Relaxed surfaces of Ba3S3ZnTe2 (P63/m)

Miller indices refer to the conventional cell with roughly a = 10.2 Å, c = 6.0 Å. A slab's termination, or an adsorbate's site, needn't be the most stable one. Unless it was free, the lattice is the bulk crystal's, which may come from another functional.

A (10-10) slab (12 Ba, 12 S, 8 Te and 4 Zn atoms), relaxed in r2SCAN+rVV10:
36
Lattice="6.1607 0 0 0 10.1425 0 0 0 30.5797" pbc="T T F"
Ba 1.54 1.827 8.029
Te 0.159 5.085 7.954
Te 2.921 5.085 7.954
Ba 4.62 8.23 8.082
S 4.62 1.068 8.845
S 1.54 9.02 8.898
Ba 4.62 3.45 10.787
Zn 1.54 0.002 10.905
Zn 4.62 0.003 10.891
S 1.54 2.31 10.907
Ba 1.54 6.698 10.913
S 4.62 7.839 10.975
S 4.62 1.192 12.852
S 1.54 9.019 12.902
Te 3.239 5.073 13.807
Te 6.001 5.073 13.807
Ba 1.54 1.757 13.859
Ba 4.62 8.499 13.917
Ba 4.62 3.314 16.721
Ba 1.54 6.715 16.662
Te 0.159 10.141 16.772
Te 2.921 10.141 16.772
S 1.54 3.879 17.728
S 4.62 6.195 17.677
S 1.54 7.375 19.605
S 4.62 2.761 19.673
Zn 1.54 5.068 19.689
Zn 4.62 5.069 19.675
Ba 4.62 8.516 19.666
Ba 1.54 1.621 19.792
S 1.54 4.003 21.734
S 4.62 6.194 21.681
Ba 1.54 6.984 22.498
Ba 4.62 3.244 22.55
Te 3.239 10.129 22.626
Te 6.002 10.129 22.626

A (0001) slab (12 Ba, 12 S, 8 Te and 4 Zn atoms), relaxed in r2SCAN+rVV10:
36
Lattice="10.1425 0 0 -5.0712 8.7837 0 0 0 27.8233" pbc="T T F"
Te 5.071 2.928 8
S 1.084 1.995 9.239
S -3.886 6.847 9.239
S 2.801 8.725 9.239
Zn 0 0 9.255
Ba 3.399 0.1 9.408
Ba 8.357 2.894 9.408
Ba 3.458 5.79 9.408
Te 5.071 2.928 10.768
Te 0 5.856 10.892
Zn 0 0 12.337
Ba 6.718 0.017 12.355
S -1.152 1.999 12.396
Ba 1.727 2.957 12.355
Ba 6.769 5.81 12.355
S 3.917 6.787 12.396
S -2.764 8.782 12.396
Te 0 5.856 13.672
Te 5.071 2.928 14.151
S 7.836 0.001 15.427
S 1.155 1.997 15.427
S 6.223 6.785 15.427
Zn 0 0 15.486
Ba -1.697 2.974 15.469
Ba 3.344 5.827 15.469
Ba -1.647 8.767 15.469
Te 5.071 2.928 16.932
Te 0 5.856 17.055
Ba 1.613 2.994 18.415
Ba -3.285 5.89 18.415
Ba 1.672 8.684 18.415
Zn 0 0 18.568
S 2.27 0.058 18.585
S 8.957 1.937 18.585
S 3.987 6.789 18.585
Te 0 5.856 19.824
